Relaxed structures from a DFT study of the reaction H2* → 2 H* on Ir(111) precovered with 2.5 (EtCp) per nm²

They can include metastable forms and reference structures, such as a clean host or a free molecule. Learned potentials proposed many of the starting structures, and made any amorphous part.

A slab (C28H36Ir150), relaxed in rev-vdW-DF2 with the first 100 atoms held:
214
Lattice="13.643 0 0 -6.8215 11.8152 0 0 0 30" pbc="T T F"
Ir 1.364 0.788 6
Ir 4.093 0.788 6
Ir 6.821 0.788 6
Ir 9.55 0.788 6
Ir 12.279 0.788 6
Ir 0 3.151 6
Ir 2.729 3.151 6
Ir 5.457 3.151 6
Ir 8.186 3.151 6
Ir 10.914 3.151 6
Ir -1.364 5.514 6
Ir 1.364 5.514 6
Ir 4.093 5.514 6
Ir 6.822 5.514 6
Ir 9.55 5.514 6
Ir -2.729 7.877 6
Ir 0 7.877 6
Ir 2.729 7.877 6
Ir 5.457 7.877 6
Ir 8.186 7.877 6
Ir -4.093 10.24 6
Ir -1.364 10.24 6
Ir 1.364 10.24 6
Ir 4.093 10.24 6
Ir 6.822 10.24 6
Ir 0 0 8.228
Ir 2.729 0 8.228
Ir 5.457 0 8.228
Ir 8.186 0 8.228
Ir 10.914 0 8.228
Ir -1.364 2.363 8.228
Ir 1.364 2.363 8.228
Ir 4.093 2.363 8.228
Ir 6.822 2.363 8.228
Ir 9.55 2.363 8.228
Ir -2.729 4.726 8.228
Ir 0 4.726 8.228
Ir 2.729 4.726 8.228
Ir 5.457 4.726 8.228
Ir 8.186 4.726 8.228
Ir -4.093 7.089 8.228
Ir -1.364 7.089 8.228
Ir 1.364 7.089 8.228
Ir 4.093 7.089 8.228
Ir 6.821 7.089 8.228
Ir -5.457 9.452 8.228
Ir -2.729 9.452 8.228
Ir 0 9.452 8.228
Ir 2.729 9.452 8.228
Ir 5.457 9.452 8.228
Ir 0 1.575 10.456
Ir 2.729 1.575 10.456
Ir 5.457 1.575 10.456
Ir 8.186 1.575 10.456
Ir 10.914 1.575 10.456
Ir -1.364 3.938 10.456
Ir 1.364 3.938 10.456
Ir 4.093 3.938 10.456
Ir 6.822 3.938 10.456
Ir 9.55 3.938 10.456
Ir -2.729 6.301 10.456
Ir 0 6.301 10.456
Ir 2.729 6.301 10.456
Ir 5.457 6.301 10.456
Ir 8.186 6.301 10.456
Ir -4.093 8.665 10.456
Ir -1.364 8.665 10.456
Ir 1.364 8.665 10.456
Ir 4.093 8.665 10.456
Ir 6.821 8.665 10.456
Ir -5.457 11.027 10.456
Ir -2.729 11.027 10.456
Ir 0 11.027 10.456
Ir 2.729 11.027 10.456
Ir 5.457 11.027 10.456
Ir 1.364 0.788 12.684
Ir 4.093 0.788 12.684
Ir 6.821 0.788 12.684
Ir 9.55 0.788 12.684
Ir 12.279 0.788 12.684
Ir 0 3.151 12.684
Ir 2.729 3.151 12.684
Ir 5.457 3.151 12.684
Ir 8.186 3.151 12.684
Ir 10.914 3.151 12.684
Ir -1.364 5.514 12.684
Ir 1.364 5.514 12.684
Ir 4.093 5.514 12.684
Ir 6.822 5.514 12.684
Ir 9.55 5.514 12.684
Ir -2.729 7.877 12.684
Ir 0 7.877 12.684
Ir 2.729 7.877 12.684
Ir 5.457 7.877 12.684
Ir 8.186 7.877 12.684
Ir -4.093 10.24 12.684
Ir -1.364 10.24 12.684
Ir 1.364 10.24 12.684
Ir 4.093 10.24 12.684
Ir 6.822 10.24 12.684
Ir 2.725 0.015 14.917
Ir 8.182 0.005 14.924
Ir 10.928 0.007 14.927
Ir 4.075 2.348 14.905
Ir 6.845 2.347 14.903
Ir 1.363 2.362 14.909
Ir 9.55 2.362 14.91
Ir 12.279 2.351 14.917
Ir 0.012 4.724 14.917
Ir 2.71 4.717 14.893
Ir 5.456 4.724 14.896
Ir 8.209 4.711 14.902
Ir 10.904 4.717 14.911
Ir -4.089 7.09 14.875
Ir -1.363 7.103 14.898
Ir 1.365 7.109 14.899
Ir 4.092 7.099 14.884
Ir 6.825 7.107 14.9
Ir -2.711 9.439 14.92
Ir 0.002 9.451 14.909
Ir 2.727 9.451 14.912
Ir 5.461 9.459 14.906
Ir 8.163 9.45 14.916
Ir -1.354 11.81 14.892
Ir 6.803 11.811 14.927
Ir -1.367 3.98 17.035
Ir 4.124 3.961 17.041
Ir 6.792 3.95 17.035
Ir -0.007 6.298 17.041
Ir 2.743 6.299 17.047
Ir 5.462 6.26 17.045
Ir -5.428 11.012 17.044
Ir -2.742 11.04 17.049
Ir 2.732 11.033 17.021
Ir -0.003 1.593 17.134
Ir 5.458 1.565 17.053
Ir 10.917 1.59 17.13
Ir -2.749 6.322 17.072
Ir 8.199 6.314 17.054
Ir -4.096 8.64 17.065
Ir 4.08 8.637 17.095
Ir -0.026 11.036 17.146
Ir 1.377 8.651 17.244
Ir 2.757 1.564 17.309
Ir 8.159 1.587 17.289
Ir 1.366 3.982 17.265
Ir 9.55 3.992 17.306
Ir 6.85 8.627 17.299
Ir -1.41 8.666 17.333
Ir 5.462 11.025 17.299
C 0.467 1.945 19.184
C 10.433 1.874 19.184
C 5.834 8.257 19.245
C 4.479 8.865 19.155
C 1.234 9.548 19.233
C 0.029 10.432 19.189
C 1.832 1.337 19.285
C 9.044 1.318 19.268
C 8.093 2.398 19.319
C 0.704 3.421 19.259
C 10.25 3.355 19.281
C 2.118 3.677 19.3
C -0.657 8.14 19.329
C 0.828 8.167 19.287
C -1.139 9.5 19.344
C 4.711 10.341 19.259
C 6.123 10.594 19.333
C 2.843 2.366 19.351
C 8.848 3.692 19.36
C 6.837 9.281 19.37
H 5.974 7.242 19.626
H 2.181 9.902 19.635
H 1.981 0.343 19.714
H 8.849 0.336 19.697
H 11.032 3.999 19.691
H -0.046 4.1 19.671
H 2.567 4.577 19.726
H 1.428 7.362 19.716
H -2.813 10.797 19.689
H 3.968 11.015 19.688
H 11.193 1.425 19.838
H -0.316 1.554 19.847
H 7.103 2.315 19.771
H 7.296 5.102 19.817
H -1.203 7.311 19.786
H 3.697 8.413 19.777
H 0.033 11.315 19.843
H 6.553 11.458 19.837
H 4.617 1.293 19.908
H 4.806 3.051 19.866
H 8.937 5.746 19.956
H 8.574 8.196 19.987
H -4.901 9.953 20.026
H -3.066 9.097 20.105
C 4.114 2.242 20.161
C 8.316 4.857 20.161
C 8.048 9.13 20.246
C -2.333 9.911 20.152
C -1.973 10.213 21.613
C 3.829 2.309 21.668
C 8.307 4.551 21.665
C 7.675 9.136 21.735
H -1.28 11.064 21.696
H 3.336 3.256 21.939
H 7.668 3.683 21.894
H 3.171 1.484 21.983
H 9.321 4.327 22.03
H 7 8.301 21.976
H 7.165 10.071 22.017
H -1.495 9.342 22.09
H 4.763 2.238 22.246
H 7.923 5.411 22.235
H -2.877 10.463 22.189
H -5.07 9.039 22.364
